Relaxed surfaces of TiSn2O6 (P42/mnm)

Miller indices refer to the conventional cell with roughly a = 4.7 Å, c = 9.3 Å. A slab's termination, or an adsorbate's site, needn't be the most stable one. Unless it was free, the lattice is the bulk crystal's, which may come from another functional.

A (110) slab (48 O, 16 Sn and 8 Ti atoms), relaxed in r2SCAN:
72
Lattice="6.6527 0 0 0 9.3828 0 0 0 27.3782" pbc="T T F"
O 0 0 7.305
O 0 3.216 7.304
O 0 6.166 7.304
Ti 0 4.691 8.306
Sn 0 1.575 8.482
O 2.054 4.691 8.522
O 4.599 4.691 8.522
Sn 0 7.808 8.482
O 2.108 1.503 8.573
O 4.545 1.503 8.573
O 2.108 7.88 8.573
O 4.545 7.88 8.573
Ti 3.326 0 8.923
Sn 3.326 3.126 8.857
Sn 3.326 6.257 8.857
O 0 3.126 9.856
O 0 6.257 9.856
O 0 0 10.01
O 3.326 0 10.717
O 3.326 3.161 10.843
O 3.326 6.222 10.843
Ti 0 0 11.858
Sn 0 3.129 11.857
Sn 0 6.254 11.857
O 1.284 1.505 12.016
O 5.368 1.505 12.016
O 1.362 4.691 11.97
O 5.29 4.691 11.97
O 1.284 7.878 12.016
O 5.368 7.878 12.016
Sn 3.326 1.578 12.173
Ti 3.326 4.691 12.178
Sn 3.326 7.804 12.173
O 3.326 0 13.416
O 3.326 3.219 13.407
O 3.326 6.164 13.407
O 0 0 13.962
O 0 3.219 13.971
O 0 6.164 13.971
Sn 0 1.578 15.206
Ti 0 4.691 15.2
Sn 0 7.804 15.206
O 2.042 1.505 15.363
O 4.611 1.505 15.363
O 1.964 4.691 15.408
O 4.689 4.691 15.408
O 2.042 7.878 15.363
O 4.611 7.878 15.363
Ti 3.326 0 15.52
Sn 3.326 3.129 15.521
Sn 3.326 6.254 15.521
O 0 3.161 16.535
O 0 6.222 16.535
O 0 0 16.662
O 3.326 0 17.368
O 3.326 3.126 17.522
O 3.326 6.257 17.522
Ti 0 0 18.456
Sn 0 3.126 18.522
Sn 0 6.257 18.522
O 1.218 1.503 18.805
O 5.434 1.503 18.805
O 1.218 7.88 18.805
O 5.434 7.88 18.805
Sn 3.326 1.575 18.896
O 1.272 4.691 18.857
O 5.38 4.691 18.857
Sn 3.326 7.808 18.896
Ti 3.326 4.691 19.072
O 3.326 0 20.073
O 3.326 3.216 20.074
O 3.326 6.166 20.074

A (100) slab (36 O, 12 Sn and 6 Ti atoms), relaxed in r2SCAN:
54
Lattice="4.7042 0 0 0 9.3828 0 0 0 28.369" pbc="T T F"
O 1.767 0 7.21
O 1.622 3.212 7.344
O 1.622 6.171 7.344
Sn 2.298 1.569 8.32
Ti 2.099 4.691 8.261
Sn 2.298 7.813 8.32
O 3.369 3.139 9.086
O 3.369 6.244 9.086
O 3.419 0 9.2
O 0.941 4.691 9.722
O 0.926 1.495 9.803
O 0.926 7.888 9.803
Sn 4.642 3.116 10.648
Sn 4.642 6.267 10.648
Ti 4.678 0 10.666
O 3.752 1.493 11.552
O 3.685 4.691 11.57
O 3.752 7.89 11.552
O 1.356 0 12.089
O 1.394 3.184 12.106
O 1.394 6.199 12.106
Sn 2.308 1.56 13.015
Ti 2.293 4.691 12.994
Sn 2.308 7.823 13.015
O 3.216 3.187 13.888
O 3.216 6.195 13.888
O 3.272 0 13.972
O 0.92 4.691 14.397
O 0.864 1.504 14.481
O 0.864 7.879 14.481
Ti 4.645 0 15.375
Sn 4.66 3.132 15.354
Sn 4.66 6.251 15.354
O 3.746 1.507 16.263
O 3.708 4.691 16.28
O 3.746 7.876 16.263
O 1.333 0 16.799
O 1.4 3.198 16.817
O 1.4 6.185 16.817
Sn 2.29 1.575 17.721
Ti 2.326 4.691 17.703
Sn 2.29 7.807 17.721
O 3.293 0 18.647
O 3.278 3.196 18.566
O 3.278 6.187 18.566
O 1.066 4.691 19.169
O 1.017 1.552 19.283
O 1.017 7.831 19.283
Sn 4.65 3.122 20.049
Sn 4.65 6.261 20.049
Ti 4.451 0 20.108
O 3.975 1.479 21.025
O 3.975 7.904 21.025
O 4.119 4.691 21.159

A (210) slab (60 O, 20 Sn and 10 Ti atoms), relaxed in r2SCAN with the first 36 atoms held:
90
Lattice="9.3828 0 0 0 10.5189 0 0 0 25.8741" pbc="T T F"
O 4.691 7.135 11.359
O 1.505 7.209 11.384
O 7.877 7.209 11.384
O 0 1.479 11.558
O 3.186 1.454 11.632
O 6.197 1.454 11.632
Ti 0 8.415 11.786
Sn 3.132 8.415 11.786
Sn 6.251 8.415 11.786
O 3.186 4.857 11.94
O 6.197 4.857 11.94
O 0 4.833 12.014
O 1.505 9.621 12.188
O 7.877 9.621 12.188
O 4.691 9.695 12.213
Sn 1.559 1.052 12.838
Ti 4.691 1.052 12.838
Sn 7.823 1.052 12.838
O 4.691 2.927 13.463
O 1.505 3.001 13.488
O 7.877 3.001 13.488
O 0 7.79 13.661
O 3.186 7.765 13.735
O 6.197 7.765 13.735
Ti 0 4.208 13.89
Sn 3.132 4.208 13.89
Sn 6.251 4.208 13.89
O 3.186 0.65 14.044
O 6.197 0.65 14.044
O 0 0.625 14.118
O 1.505 5.414 14.292
O 7.877 5.414 14.292
O 4.691 5.488 14.317
Sn 1.559 7.363 14.942
Ti 4.691 7.363 14.942
Sn 7.823 7.363 14.942
O 0 9.318 7.382
O 3.218 9.474 7.413
O 6.165 9.474 7.413
Ti 4.691 9.554 8.433
Sn 1.569 9.451 8.6
Sn 7.814 9.451 8.6
O 4.691 0.897 8.958
O 1.52 0.956 9.033
O 7.862 0.956 9.033
O 0 5.613 9.486
O 3.199 5.609 9.518
O 6.184 5.609 9.518
Sn 3.126 2.043 9.725
Sn 6.257 2.043 9.725
Ti 0 2.11 9.839
O 4.691 3.298 9.796
O 3.149 9.077 9.849
O 6.234 9.077 9.849
O 1.488 3.231 9.928
O 7.895 3.231 9.928
O 0 9.116 9.957
Ti 4.691 5.392 10.518
Sn 1.567 5.296 10.688
Sn 7.816 5.296 10.688
O 0 3.578 15.716
O 4.691 9.229 15.683
O 1.516 9.292 15.702
O 7.866 9.292 15.702
O 3.127 3.497 15.798
O 6.256 3.497 15.798
Ti 0 0.156 15.903
Sn 3.127 0.019 15.95
Sn 6.255 0.019 15.95
O 0 7.002 16.223
O 3.196 7.018 16.152
O 6.187 7.018 16.152
O 1.492 1.088 16.501
O 7.891 1.088 16.501
O 4.691 1.07 16.641
Sn 1.569 3.24 17.162
Sn 7.814 3.24 17.162
Ti 4.691 3.137 17.324
O 4.691 5.046 17.806
O 1.542 5.156 17.873
O 7.841 5.156 17.873
Sn 3.127 6.399 18.101
Sn 6.256 6.399 18.101
Ti 0 6.627 18.077
O 0 2.711 18.24
O 3.208 2.715 18.228
O 6.175 2.715 18.228
O 1.482 7.496 18.636
O 7.9 7.496 18.636
O 4.691 7.425 18.812
